Relaxed structures from a DFT study of interstitial H in amorphous In-Ga-Zn oxide (In:Ga:Zn = 1:1:4)

They can include metastable forms and reference structures, such as a clean host or a free molecule. Learned potentials proposed many of the starting structures, and made any amorphous part.

A periodic cell (Ga12HIn12O84Zn48, charge -1), relaxed in HSE06:
157
Lattice="12.5053 0 0 0 12.5053 0 0 0 12.5053" pbc="T T T"
O 5.721 5.326 0.117
O 1.213 1.864 0.268
Zn 11.196 7.306 0.356
Zn 3.667 8.381 0.411
O 9.965 5.694 0.546
Ga 3.732 5.156 0.597
In 7.855 5.565 0.558
O 5.533 7.958 0.622
O 5.283 11.014 0.585
Zn 1.238 9.447 0.662
O 10.518 12.163 0.705
Zn 6.623 9.595 0.834
O 1.808 5.236 0.993
O 5.973 2.712 1.13
O 0.54 11.153 1.09
Ga 7.466 1.674 1.207
In 10.862 1.77 1.215
Zn 1.205 3.445 1.41
Zn 1.43 0.364 1.547
O 8.99 2.581 1.681
O 2.425 8.367 1.939
O 3.241 0.603 2.108
O 11.804 3.511 2.131
Zn 1.192 6.781 2.081
O 11.727 6.828 2.244
In 5.057 12.192 2.202
Zn 10.742 5.11 2.287
O 4.285 5.225 2.396
O 7.124 5.882 2.43
Zn 5.508 6.986 2.356
Zn 5.937 4.115 2.459
O 6.993 0.543 2.647
O 7.089 9.522 2.649
In 11.446 11.352 2.618
O 12.271 0.809 2.653
O 1.869 3.179 3.353
O 12.015 9.435 3.352
O 9.579 11.16 3.544
Zn 8.825 3.209 3.585
Ga 11.06 7.882 3.604
O 9.244 8.026 3.666
Zn 2.936 1.565 3.783
Zn 2.951 8.18 3.807
Ga 8.484 9.705 3.822
Zn 2.995 4.763 3.85
O 9.602 4.967 3.869
Zn 8.693 0.293 3.991
In 12.346 2.676 3.953
O 6.928 3.364 3.953
Zn 8.203 6.347 3.974
O 4.885 7.885 3.99
O 9.991 1.756 4.127
O 1.825 6.432 4.07
Zn 5.814 9.602 4.132
O 5.034 11.357 4.061
Zn 6.244 1.531 4.243
O 4.527 2.171 4.657
Zn 0.618 9.672 4.949
O 11.428 6.862 5.084
O 2.585 9.567 5.141
O 2.428 0.246 5.195
O 7.405 9.978 5.313
Zn 3.593 11.238 5.286
Zn 5.859 4.086 5.42
O 12.269 4.385 5.387
O 12.272 11.322 5.441
O 4.139 5.115 5.462
O 6.909 5.928 5.461
Ga 0.615 6.185 5.466
O 7.463 0.713 5.551
Zn 10.357 4.923 5.694
Zn 5.092 6.858 5.654
O 12.358 1.736 5.772
Ga 0.825 0.186 6.048
Zn 10.4 1.638 6.027
O 0.68 8.183 6.305
Zn 4.131 1.932 6.503
O 9.943 9.239 6.529
Zn 10.762 10.998 6.618
In 6.742 11.545 6.56
O 9.438 3.241 6.694
Zn 11.265 7.893 6.774
O 2.378 2.916 6.943
O 4.854 10.628 6.893
O 5.89 2.941 7.014
Zn 0.428 3.316 6.987
Zn 3.051 4.708 7.012
O 9.63 6.236 7.04
O 9.827 0.149 7.085
Ga 7.778 6.061 7.078
O 1.284 5.667 7.179
In 2.464 8.774 7.163
O 4.296 7.738 7.254
In 7.772 1.988 7.39
O 7.188 7.731 7.569
Ga 8.562 8.944 7.634
O 0.981 0.277 7.85
O 3.975 0.849 8.11
O 7.403 10.257 8.133
O 6.768 0.374 8.342
O 7.395 4.798 8.302
In 5.649 9.062 8.349
Zn 2.209 1.607 8.413
Zn 3.905 11.484 8.401
O 11.344 10.739 8.511
O 11.953 3.074 8.64
Zn 10.089 3.568 8.56
O 2.368 10.335 8.568
Zn 5.653 3.997 8.69
O 3.894 4.887 8.787
Ga 0.859 6.404 8.826
O 11.817 7.44 8.77
Zn 10.078 6.569 8.943
In 10.29 0.177 9.105
Zn 3.965 6.775 9.109
O 2.173 7.685 9.123
Zn 0.601 11.422 9.089
O 9.044 1.981 9.202
O 9.253 8.389 9.352
Zn 5.228 1.039 9.591
Zn 7.285 11.464 9.693
O 9.796 5.006 9.874
In 11.231 9.228 9.912
O 5.3 10.869 9.858
O 5.122 7.987 10.046
O 2.029 2.393 10.127
O 6.047 2.689 10.142
Zn 7.74 5.251 10.139
Zn 2.769 4.184 10.222
O 1.098 5.271 10.242
H 5.923 5.587 10.222
Zn 2.094 9.295 10.262
O 9.112 11.506 10.25
O 11.982 0.342 10.379
In 0.028 2.362 10.532
O 0.37 10.213 10.746
Zn 7.93 2.156 10.763
O 4.06 0.419 11.136
Ga 8.621 8.546 11.173
Ga 5.618 6.871 11.474
O 7.661 6.986 11.452
Ga 4.407 11.161 11.492
O 8.034 3.988 11.667
Zn 10.057 4.294 11.657
O 10.371 8.6 11.731
Zn 1.533 6.325 11.774
O 3.045 9.883 11.822
Zn 2.934 1.767 11.861
O 11.073 2.747 11.885
Zn 5.653 3.46 11.867
O 3.529 6.622 11.902
O 7.829 9.977 11.931
Zn 12.059 11.677 11.943
O 3.63 3.673 11.96
O 7.768 0.806 12.141
Zn 8.884 11.689 12.161
O 0.543 7.777 12.455

A periodic cell (Ga12HIn12O84Zn48, charge +1), relaxed in r2SCAN:
157
Lattice="12.5053 0 0 0 12.5053 0 0 0 12.5053" pbc="T T T"
O 1.098 1.89 0.291
Zn 11.2 7.293 0.363
Ga 3.712 5.178 0.629
In 7.787 5.47 0.568
O 9.921 5.699 0.563
Zn 3.625 8.397 0.592
O 5.534 8.062 0.666
O 5.218 11.019 0.727
O 10.523 12.128 0.745
Zn 1.186 9.412 0.786
Zn 6.631 9.73 0.924
O 1.767 5.26 1.004
O 6.002 2.742 1.143
O 0.537 11.147 1.137
Ga 7.488 1.676 1.219
In 10.859 1.745 1.253
Zn 1.182 3.475 1.46
Zn 1.381 0.376 1.599
O 8.992 2.607 1.7
O 3.197 0.793 2.032
O 2.352 8.339 2.048
O 11.781 3.491 2.164
Zn 1.172 6.72 2.178
In 5.009 12.377 2.197
Zn 10.702 5.076 2.287
O 11.71 6.789 2.258
O 4.242 5.126 2.397
O 7.081 5.879 2.44
Zn 5.876 4.12 2.526
Zn 5.89 7.401 2.505
O 7.011 0.552 2.665
O 12.252 0.778 2.724
O 6.99 9.237 2.741
In 11.399 11.318 2.68
O 1.813 3.216 3.402
O 11.977 9.386 3.369
Zn 8.809 3.162 3.608
Ga 11.032 7.824 3.63
O 9.479 11.076 3.556
O 9.213 7.95 3.74
Zn 2.89 1.632 3.796
Zn 3.004 4.761 3.886
O 9.6 4.913 3.897
Zn 2.938 8.118 3.89
Ga 8.419 9.604 3.908
Zn 8.664 0.243 4.02
In 12.31 2.636 4.011
O 6.918 3.346 3.966
Zn 8.199 6.257 4.008
O 5.014 11.426 4.017
O 1.8 6.401 4.147
O 4.871 7.912 4.102
O 9.977 1.711 4.17
Zn 5.716 9.676 4.243
Zn 6.234 1.515 4.279
O 4.508 2.171 4.68
O 2.319 0.209 5.047
Zn 0.566 9.641 4.962
O 11.374 6.824 5.145
Zn 3.516 11.232 5.147
O 2.524 9.552 5.176
Zn 5.833 4.074 5.411
O 12.238 4.341 5.442
O 7.337 9.926 5.392
O 12.163 11.288 5.446
O 4.137 5.122 5.525
O 6.915 5.87 5.505
Ga 0.57 6.143 5.524
O 7.435 0.662 5.563
Zn 10.339 4.897 5.723
Zn 5.112 6.866 5.745
O 12.336 1.679 5.888
Ga 0.786 0.115 6.01
Zn 10.372 1.638 6.068
O 0.602 8.177 6.34
Zn 4.193 1.98 6.533
O 9.81 9.219 6.613
Zn 10.636 10.995 6.623
In 6.669 11.534 6.628
O 9.405 3.254 6.762
Zn 11.19 7.909 6.804
O 4.704 10.832 6.82
O 2.358 2.906 6.918
O 5.989 2.936 7.01
Zn 0.411 3.32 7.029
O 9.722 0.17 7.13
Zn 3.037 4.699 7.061
Ga 7.781 5.836 7.119
O 9.587 6.135 7.113
O 1.253 5.641 7.245
In 2.406 8.666 7.178
O 4.305 7.783 7.304
In 7.812 1.859 7.415
O 7.13 7.552 7.629
Ga 8.397 8.944 7.695
O 1.411 12.456 7.783
Zn 3.332 11.753 7.916
O 4.01 0.991 8.166
O 7.135 10.13 8.214
O 6.809 0.288 8.428
Zn 2.19 1.707 8.435
H 6.719 7.441 8.515
O 11.343 10.81 8.466
Zn 10.161 3.508 8.601
O 7.086 5.011 8.573
In 5.099 9.477 8.609
O 11.982 2.88 8.668
Zn 5.584 3.779 8.729
O 2.918 10.05 8.713
O 11.783 7.476 8.788
O 3.903 4.817 8.863
Ga 0.793 6.378 8.901
Zn 10.069 6.588 8.987
Zn 3.971 6.722 9.04
In 10.242 0.206 9.164
O 2.157 7.604 9.196
Zn 0.5 11.562 9.188
O 9.031 1.985 9.26
O 9.16 8.371 9.365
Zn 5.218 0.797 9.69
Zn 7.339 11.351 9.802
O 9.919 4.971 9.887
O 5.368 7.736 9.904
In 11.139 9.307 9.903
O 5.428 10.92 10.148
O 2.027 2.357 10.178
O 5.995 2.557 10.191
Zn 7.943 5.231 10.205
Zn 2.725 4.172 10.285
O 1.027 5.221 10.313
O 9.197 11.358 10.28
O 11.993 0.333 10.408
Zn 2.044 9.224 10.353
In 0.045 2.374 10.666
O 0.379 10.25 10.671
Zn 7.89 2.121 10.803
Ga 8.585 8.497 11.219
O 3.995 0.415 11.259
O 7.614 6.919 11.422
Ga 5.557 7.023 11.6
Ga 4.332 11.167 11.633
O 8.072 3.943 11.66
Zn 10.097 4.288 11.724
O 10.354 8.557 11.715
Zn 1.512 6.351 11.802
O 10.954 2.653 11.878
Zn 5.542 3.349 11.875
O 3.026 9.835 11.899
Zn 2.886 1.753 11.985
O 3.562 3.667 12.022
O 3.518 6.696 11.97
O 7.854 9.948 12.023
Zn 12.075 11.659 11.994
O 7.781 0.755 12.169
Zn 8.915 11.651 12.201
O 5.701 5.318 12.363
O 0.519 7.833 12.415

A periodic cell (Ga12HIn12O84Zn48, charge +1), relaxed in HSE06:
157
Lattice="12.5053 0 0 0 12.5053 0 0 0 12.5053" pbc="T T T"
O 1.112 1.872 0.301
Zn 11.199 7.288 0.378
Ga 3.706 5.173 0.621
In 7.79 5.492 0.559
O 9.917 5.698 0.578
Zn 3.616 8.388 0.572
O 5.523 8.065 0.654
O 5.231 11.043 0.702
O 10.524 12.143 0.724
Zn 1.195 9.414 0.768
Zn 6.613 9.73 0.92
O 1.765 5.247 1.002
O 6.022 2.767 1.137
O 0.523 11.14 1.122
Ga 7.48 1.677 1.228
In 10.865 1.747 1.254
Zn 1.176 3.459 1.469
Zn 1.375 0.366 1.605
O 9.001 2.566 1.719
O 2.352 8.34 2.035
O 3.193 0.75 2.065
O 11.778 3.481 2.186
Zn 1.172 6.719 2.166
In 4.998 12.349 2.2
Zn 10.711 5.078 2.3
O 11.709 6.799 2.271
O 4.237 5.114 2.382
O 7.09 5.886 2.426
Zn 5.885 4.131 2.517
Zn 5.895 7.405 2.491
In 11.377 11.311 2.623
O 6.974 0.558 2.664
O 12.228 0.763 2.721
O 6.994 9.219 2.73
O 1.807 3.192 3.412
O 11.955 9.414 3.383
O 9.469 11.083 3.503
Zn 8.814 3.16 3.613
Ga 11.033 7.838 3.634
O 9.218 7.962 3.745
Zn 2.898 1.615 3.811
Zn 3.003 4.753 3.874
O 9.597 4.914 3.901
Zn 2.94 8.115 3.874
Ga 8.421 9.612 3.881
Zn 8.666 0.24 4.023
In 12.311 2.621 4.014
O 6.919 3.36 3.966
Zn 8.201 6.261 4.003
O 4.983 11.376 3.983
O 1.799 6.393 4.14
O 4.871 7.901 4.09
O 9.971 1.709 4.193
Zn 5.732 9.657 4.239
Zn 6.245 1.53 4.281
O 4.515 2.155 4.689
Zn 0.561 9.652 4.971
O 2.323 0.205 5.084
O 11.385 6.835 5.141
Zn 3.506 11.217 5.131
O 2.52 9.536 5.17
Zn 5.847 4.077 5.423
O 12.233 4.341 5.437
O 7.349 9.964 5.358
O 4.139 5.109 5.52
O 6.924 5.88 5.519
Ga 0.569 6.141 5.512
O 12.183 11.275 5.529
O 7.434 0.656 5.569
Zn 10.338 4.887 5.721
Zn 5.106 6.853 5.728
O 12.341 1.679 5.883
Ga 0.791 0.119 6.037
Zn 10.376 1.632 6.083
O 0.611 8.178 6.347
Zn 4.191 1.993 6.54
O 9.808 9.213 6.643
In 6.669 11.529 6.616
Zn 10.64 10.984 6.664
O 9.391 3.238 6.774
Zn 11.197 7.91 6.799
O 4.712 10.836 6.81
O 2.355 2.911 6.938
O 5.998 2.94 7.019
Zn 0.411 3.326 7.022
O 9.732 0.166 7.148
Zn 3.036 4.702 7.058
Ga 7.785 5.849 7.129
O 9.592 6.123 7.114
O 1.255 5.648 7.229
In 2.417 8.66 7.16
O 4.311 7.787 7.292
In 7.806 1.853 7.413
O 7.152 7.558 7.658
Ga 8.416 8.945 7.745
O 1.41 12.459 7.809
Zn 3.336 11.753 7.905
O 4.005 0.991 8.165
O 7.129 10.128 8.193
O 6.793 0.291 8.404
Zn 2.197 1.704 8.445
H 6.721 7.445 8.529
O 11.302 10.789 8.522
Zn 10.145 3.497 8.609
O 7.098 5.023 8.579
In 5.101 9.472 8.588
O 11.979 2.911 8.668
Zn 5.595 3.8 8.729
O 2.932 10.04 8.68
O 11.794 7.465 8.79
O 3.905 4.826 8.857
Ga 0.813 6.383 8.884
Zn 10.084 6.577 8.979
Zn 3.973 6.733 9.033
In 10.199 0.186 9.179
O 2.163 7.614 9.176
Zn 0.46 11.57 9.185
O 9.017 1.974 9.262
O 9.182 8.367 9.391
Zn 5.207 0.83 9.683
Zn 7.301 11.367 9.773
O 9.91 4.972 9.892
O 5.374 7.736 9.898
In 11.186 9.258 9.918
O 5.415 10.891 10.138
O 2.001 2.369 10.18
O 5.996 2.574 10.193
Zn 7.944 5.24 10.217
Zn 2.722 4.176 10.277
O 1.042 5.242 10.298
Zn 2.069 9.249 10.325
O 9.132 11.383 10.289
O 11.956 0.343 10.396
In 0.024 2.368 10.641
O 0.391 10.249 10.664
Zn 7.883 2.13 10.811
O 3.983 0.409 11.239
Ga 8.61 8.505 11.238
O 7.625 6.934 11.429
Ga 5.562 7.031 11.594
Ga 4.333 11.17 11.62
O 8.076 3.955 11.674
Zn 10.094 4.294 11.728
O 10.378 8.556 11.717
Zn 1.512 6.345 11.805
O 11.002 2.689 11.908
Zn 5.548 3.369 11.878
O 3.029 9.84 11.892
Zn 2.877 1.76 11.96
O 3.57 3.671 12.009
O 3.52 6.686 11.967
Zn 12.07 11.664 11.979
O 7.897 9.929 12.08
O 7.769 0.769 12.179
Zn 8.892 11.663 12.207
O 5.713 5.335 12.351
O 0.519 7.82 12.425

A periodic cell (Ga12HIn12O84Zn48, charge +1), relaxed in r2SCAN:
157
Lattice="12.5053 0 0 0 12.5053 0 0 0 12.5053" pbc="T T T"
O 0.514 7.846 0.027
O 1.26 1.807 0.256
Zn 11.163 7.319 0.343
O 9.937 5.691 0.538
Ga 3.691 5.14 0.609
In 7.809 5.462 0.579
Zn 3.476 8.454 0.557
O 5.271 11.033 0.685
O 10.528 12.133 0.743
O 5.419 8.023 0.793
Zn 6.602 9.608 0.889
O 1.779 5.192 1.02
O 6.029 2.755 1.116
Ga 7.488 1.653 1.201
In 10.867 1.736 1.239
O 0.541 11.107 1.236
Zn 0.866 9.241 1.339
Zn 1.223 3.383 1.414
Zn 1.478 0.31 1.571
O 8.993 2.596 1.677
O 3.301 0.554 2.124
O 11.819 3.501 2.126
O 2.368 8.238 2.146
Zn 10.722 5.072 2.259
Zn 1.187 6.574 2.264
O 11.73 6.77 2.266
O 4.275 5.2 2.411
O 7.055 5.875 2.428
In 5.124 12.146 2.355
Zn 5.906 4.075 2.517
Zn 5.413 6.944 2.459
O 7.031 0.568 2.691
O 12.337 0.855 2.689
O 7.047 9.726 2.698
In 11.511 11.412 2.81
O 12.086 9.339 3.273
O 1.888 3.191 3.367
Zn 8.847 3.213 3.572
Ga 11.038 7.817 3.618
O 9.21 8.02 3.619
O 9.611 11.182 3.645
Zn 2.943 1.578 3.749
Ga 8.519 9.724 3.77
O 9.599 4.977 3.865
Zn 8.684 0.315 4.024
In 12.363 2.703 3.984
O 6.962 3.385 3.975
Zn 3.048 4.695 3.968
Zn 8.172 6.31 3.967
Zn 2.922 8.053 4.006
O 10.002 1.762 4.147
O 4.886 7.866 4.108
O 1.813 6.335 4.209
Zn 5.803 9.543 4.182
Zn 6.249 1.591 4.263
O 5.164 11.384 4.318
O 4.52 2.251 4.626
Zn 0.57 9.599 4.986
O 2.409 0.201 5.06
O 11.362 6.856 5.15
O 2.536 9.526 5.232
Zn 3.509 11.17 5.23
O 7.457 9.94 5.341
O 12.218 11.334 5.268
Zn 5.924 4.139 5.457
O 12.204 4.37 5.452
O 6.93 5.895 5.482
O 7.42 0.69 5.556
O 4.17 5.14 5.563
Ga 0.549 6.162 5.58
Zn 10.279 4.965 5.729
O 12.389 1.715 5.824
Zn 5.14 6.899 5.827
Ga 0.832 0.147 5.96
Zn 10.436 1.718 6.041
O 0.635 8.15 6.351
O 9.966 9.301 6.405
Zn 4.17 2.065 6.478
Zn 10.703 11.096 6.541
In 6.444 11.624 6.502
O 9.444 3.292 6.758
O 2.372 2.978 6.893
Zn 11.197 7.916 6.859
Ga 8.254 9.137 6.905
O 6.015 2.963 7.024
Zn 0.403 3.346 7.037
O 9.779 0.253 7.107
Zn 3.027 4.781 7.098
O 9.529 6.252 7.087
O 4.677 10.638 7.057
Ga 7.695 6.146 7.154
O 1.19 5.618 7.309
O 6.999 7.857 7.272
In 2.376 8.749 7.316
In 7.868 1.884 7.382
O 4.219 7.74 7.378
O 1.342 0.051 7.732
O 4.01 0.947 8.038
O 7.345 10.322 7.986
Zn 3.315 11.7 8.045
O 6.75 0.364 8.38
Zn 2.178 1.704 8.351
In 5.62 9.093 8.446
O 11.402 10.867 8.366
Zn 10.171 3.543 8.604
O 7.02 5.238 8.566
O 11.956 2.783 8.657
Zn 5.609 3.918 8.685
O 11.728 7.512 8.793
O 2.339 10.255 8.774
O 3.888 4.862 8.893
Ga 0.721 6.415 8.946
Zn 9.963 6.69 8.989
In 10.469 0.3 9.108
Zn 0.621 11.402 9.149
O 9.06 1.968 9.249
Zn 3.872 6.763 9.183
O 2.087 7.638 9.275
O 9.08 8.396 9.383
Zn 5.239 0.986 9.547
Zn 7.655 11.539 9.459
O 9.906 5.014 9.847
In 10.903 9.46 9.863
O 5.252 7.77 10.04
O 2.084 2.372 10.104
O 6.034 2.665 10.145
Zn 7.921 5.281 10.186
Zn 2.703 4.205 10.289
O 5.762 10.626 10.27
O 9.378 11.4 10.254
O 12.136 0.293 10.421
O 0.994 5.238 10.352
Zn 1.854 9.215 10.502
In 0.113 2.323 10.662
O 0.172 10.181 10.744
Zn 7.921 2.147 10.788
H 6.444 10.231 10.9
O 4.07 0.333 11.017
Ga 8.551 8.454 11.19
O 7.55 6.914 11.491
O 8.084 3.973 11.627
Ga 4.4 11.142 11.581
Zn 10.127 4.302 11.666
Ga 5.513 7.027 11.685
Zn 2.975 1.688 11.818
O 10.271 8.629 11.801
O 3.125 9.842 11.788
O 11.047 2.697 11.887
Zn 5.576 3.386 11.854
Zn 1.449 6.352 11.861
O 7.719 9.942 11.885
O 3.58 3.628 12.005
O 3.466 6.679 12.003
Zn 12.061 11.553 12.032
O 7.795 0.759 12.137
Zn 8.918 11.647 12.158
O 5.664 5.315 12.425

A periodic cell (Ga12HIn12O84Zn48, charge +1), relaxed in HSE06:
157
Lattice="12.5053 0 0 0 12.5053 0 0 0 12.5053" pbc="T T T"
O 0.498 7.809 0.077
O 1.265 1.794 0.273
Zn 11.14 7.314 0.367
Zn 3.476 8.461 0.537
Ga 3.688 5.145 0.596
In 7.806 5.481 0.568
O 9.925 5.685 0.554
O 5.266 11.041 0.699
O 10.53 12.142 0.736
O 5.413 8.023 0.78
Zn 6.59 9.61 0.9
O 1.783 5.186 1.014
O 6.04 2.756 1.11
Ga 7.488 1.649 1.209
In 10.876 1.742 1.235
O 0.529 11.11 1.219
Zn 0.861 9.25 1.33
Zn 1.216 3.38 1.419
Zn 1.47 0.31 1.585
O 9.005 2.56 1.689
O 11.815 3.493 2.147
O 2.37 8.259 2.128
O 3.289 0.532 2.164
Zn 1.177 6.595 2.228
Zn 10.721 5.071 2.275
O 11.715 6.772 2.289
O 4.277 5.197 2.391
O 7.06 5.872 2.413
Zn 5.416 6.938 2.443
In 5.112 12.156 2.354
Zn 5.912 4.075 2.504
O 7.009 0.568 2.691
O 12.308 0.842 2.69
O 7.064 9.678 2.701
In 11.476 11.408 2.744
O 12.066 9.361 3.274
O 1.88 3.179 3.375
Zn 8.846 3.202 3.578
Ga 11.039 7.828 3.632
O 9.216 8.018 3.642
O 9.603 11.176 3.611
Zn 2.948 1.578 3.776
Ga 8.523 9.716 3.772
Zn 3.039 4.706 3.944
O 9.592 4.967 3.874
Zn 8.683 0.303 4.033
In 12.364 2.695 3.986
O 6.956 3.383 3.969
Zn 8.169 6.3 3.963
Zn 2.925 8.058 3.981
O 4.886 7.862 4.093
O 9.985 1.752 4.173
O 1.809 6.342 4.187
Zn 5.815 9.54 4.176
Zn 6.263 1.588 4.278
O 5.155 11.365 4.287
O 4.532 2.227 4.646
Zn 0.572 9.623 4.979
O 2.409 0.205 5.096
O 11.372 6.866 5.157
O 2.539 9.526 5.214
Zn 3.503 11.171 5.189
O 7.465 9.95 5.342
O 12.23 11.336 5.323
O 12.206 4.376 5.44
Zn 5.929 4.129 5.462
O 4.168 5.125 5.549
O 6.929 5.891 5.491
O 7.415 0.668 5.575
Ga 0.554 6.168 5.56
Zn 10.284 4.959 5.73
O 12.391 1.725 5.82
Zn 5.131 6.878 5.799
Ga 0.829 0.159 5.981
Zn 10.439 1.715 6.057
O 0.649 8.16 6.337
O 9.966 9.299 6.411
Zn 4.173 2.072 6.496
In 6.451 11.617 6.526
Zn 10.712 11.089 6.563
O 9.427 3.272 6.775
O 2.377 2.982 6.912
Zn 11.217 7.93 6.855
Ga 8.257 9.142 6.897
O 6.031 2.96 7.035
Zn 0.413 3.364 7.024
O 9.788 0.248 7.122
Zn 3.031 4.785 7.093
O 9.527 6.233 7.087
O 4.692 10.638 7.059
Ga 7.698 6.144 7.155
O 1.203 5.64 7.285
O 7.022 7.858 7.271
In 2.389 8.745 7.284
In 7.869 1.87 7.392
O 4.228 7.746 7.356
O 1.329 0.074 7.752
O 7.339 10.307 7.989
Zn 3.312 11.703 8.017
O 4.009 0.946 8.053
O 6.754 0.356 8.383
Zn 2.188 1.71 8.366
In 5.631 9.072 8.423
O 11.367 10.842 8.401
Zn 10.162 3.529 8.613
O 7.019 5.258 8.575
O 11.973 2.852 8.658
Zn 5.623 3.929 8.688
O 2.315 10.258 8.714
O 11.743 7.509 8.785
O 3.891 4.867 8.886
Ga 0.745 6.431 8.922
Zn 9.986 6.675 8.973
In 10.416 0.251 9.125
Zn 0.593 11.399 9.126
Zn 3.878 6.769 9.166
O 2.103 7.656 9.245
O 9.061 1.949 9.26
O 9.11 8.378 9.409
Zn 7.609 11.509 9.486
Zn 5.241 0.999 9.551
O 9.892 5.012 9.853
In 10.928 9.42 9.881
O 5.258 7.775 10.027
O 2.056 2.379 10.118
O 6.04 2.673 10.148
Zn 7.922 5.291 10.195
Zn 2.698 4.206 10.28
O 1.016 5.271 10.331
O 5.777 10.621 10.291
O 9.34 11.388 10.269
O 12.094 0.3 10.404
Zn 1.896 9.259 10.447
In 0.084 2.316 10.628
O 0.185 10.175 10.735
Zn 7.917 2.152 10.796
H 6.446 10.217 10.922
O 4.079 0.341 11.032
Ga 8.562 8.461 11.2
O 7.554 6.926 11.495
O 8.081 3.981 11.641
Ga 4.416 11.156 11.589
Zn 10.119 4.303 11.671
Ga 5.515 7.036 11.676
Zn 2.961 1.7 11.813
O 10.276 8.64 11.821
O 3.143 9.855 11.766
O 11.088 2.727 11.909
Zn 5.58 3.398 11.857
Zn 1.453 6.357 11.856
O 7.715 9.93 11.9
O 3.588 3.637 11.993
O 3.468 6.682 11.996
Zn 12.063 11.559 12.012
O 7.79 0.763 12.146
Zn 8.904 11.649 12.166
O 5.668 5.33 12.413

A periodic cell (Ga12HIn12O84Zn48, charge +1), relaxed in r2SCAN:
157
Lattice="12.5053 0 0 0 12.5053 0 0 0 12.5053" pbc="T T T"
O 0.537 7.804 0.104
O 1.224 1.888 0.31
Zn 11.152 7.356 0.406
In 7.817 5.462 0.564
O 9.935 5.68 0.558
Zn 3.641 8.431 0.618
Ga 3.709 5.172 0.657
O 5.213 10.94 0.659
O 5.543 8.002 0.776
Zn 1.202 9.446 0.844
O 10.552 12.152 0.787
Zn 6.669 9.646 0.853
O 1.799 5.28 1.065
Ga 7.493 1.667 1.234
O 6.023 2.757 1.16
O 0.581 11.183 1.19
In 10.866 1.77 1.312
Zn 1.206 3.49 1.433
Zn 1.466 0.387 1.596
O 8.985 2.626 1.711
O 3.321 0.621 2.085
O 2.406 8.391 2.109
O 11.823 3.532 2.174
Zn 1.145 6.808 2.164
Zn 10.721 5.107 2.299
O 11.677 6.833 2.302
In 5.132 12.141 2.271
O 4.319 5.243 2.439
O 7.088 5.866 2.428
Zn 5.483 6.98 2.489
Zn 5.944 4.095 2.554
O 7.024 0.569 2.709
O 12.342 0.853 2.74
O 7.068 9.761 2.692
In 11.511 11.388 2.757
O 1.922 3.256 3.381
O 11.998 9.417 3.421
Zn 3.062 1.705 3.639
Zn 8.836 3.233 3.62
Ga 11.007 7.876 3.671
O 9.175 8.05 3.692
O 9.622 11.214 3.673
Ga 8.51 9.769 3.813
Zn 3.023 4.839 3.938
O 9.6 4.992 3.902
In 12.41 2.727 4.014
O 6.952 3.372 4.027
Zn 8.176 6.326 3.978
Zn 2.933 8.171 3.966
Zn 8.694 0.332 4.069
O 4.901 7.925 4.1
O 10.007 1.782 4.165
O 1.813 6.452 4.171
Zn 5.812 9.624 4.184
O 5.114 11.427 4.215
Zn 6.254 1.557 4.294
O 4.568 2.31 4.726
Zn 0.576 9.641 5.021
O 2.546 0.392 5.209
O 11.369 6.89 5.181
O 2.55 9.608 5.246
Zn 3.562 11.233 5.28
O 12.241 4.414 5.429
O 7.454 10.012 5.396
O 12.317 11.395 5.396
Zn 5.856 4.07 5.513
O 6.914 5.901 5.468
O 7.433 0.717 5.614
O 4.163 5.171 5.57
Ga 0.575 6.23 5.56
Zn 10.314 4.98 5.747
Zn 5.156 6.926 5.803
O 12.425 1.752 5.865
Ga 0.901 0.211 6.047
Zn 10.477 1.725 6.046
Zn 3.695 1.748 6.302
O 0.661 8.182 6.378
O 9.975 9.342 6.453
Zn 10.753 11.119 6.572
In 6.54 11.676 6.669
O 9.542 3.306 6.799
O 2.296 2.987 6.945
Zn 11.209 7.947 6.883
Ga 8.263 9.176 6.965
O 4.666 10.818 7.023
O 9.8 0.277 7.131
Zn 0.361 3.438 7.06
Zn 3.016 4.771 7.066
Ga 7.742 6.24 7.079
O 9.566 6.282 7.103
O 6.341 3.208 7.227
O 1.2 5.638 7.292
O 6.999 7.895 7.287
In 2.411 8.807 7.304
O 4.258 7.802 7.36
In 7.977 1.848 7.458
O 1.468 0.103 7.811
H 6.821 4.341 8.002
O 7.354 10.306 8.095
O 4.101 1.197 8.155
Zn 3.437 11.813 8.207
O 11.441 10.892 8.409
O 6.873 0.338 8.512
Zn 2.141 1.793 8.477
O 7.035 5.244 8.472
In 5.568 9.167 8.511
Zn 10.232 3.557 8.643
O 12.034 2.872 8.723
Zn 5.049 3.158 8.671
O 11.758 7.53 8.812
O 2.398 10.298 8.789
O 3.869 4.743 8.883
Ga 0.759 6.446 8.928
Zn 9.995 6.698 9.02
Zn 3.964 6.673 9.068
In 10.41 0.249 9.16
O 2.169 7.626 9.23
Zn 0.659 11.428 9.176
O 9.131 1.992 9.321
O 9.115 8.408 9.378
Zn 5.337 0.651 9.744
Zn 7.48 11.248 9.816
O 9.865 5.024 9.864
In 10.927 9.476 9.9
O 5.254 7.719 10.015
O 5.442 10.796 10.017
O 2.077 2.413 10.22
O 5.97 2.493 10.245
Zn 7.874 5.219 10.159
O 9.388 11.355 10.304
O 12.136 0.311 10.425
Zn 2.685 4.25 10.366
O 1.006 5.291 10.356
Zn 1.916 9.196 10.42
In 0.094 2.341 10.732
Zn 7.903 2.094 10.8
O 0.223 10.173 10.783
O 3.956 0.287 11.124
Ga 8.553 8.46 11.176
O 7.573 6.889 11.432
Ga 4.356 11.048 11.539
O 8.048 3.944 11.614
Zn 10.098 4.296 11.677
Ga 5.548 7.003 11.661
Zn 1.508 6.385 11.85
O 10.278 8.609 11.806
O 7.767 9.984 11.849
Zn 2.975 1.713 11.916
O 11.015 2.695 11.937
Zn 5.574 3.376 11.886
O 2.996 9.803 11.897
O 3.514 6.697 12.035
Zn 12.072 11.623 12.019
O 3.577 3.657 12.067
O 7.797 0.735 12.186
Zn 8.962 11.644 12.213
O 5.69 5.304 12.428
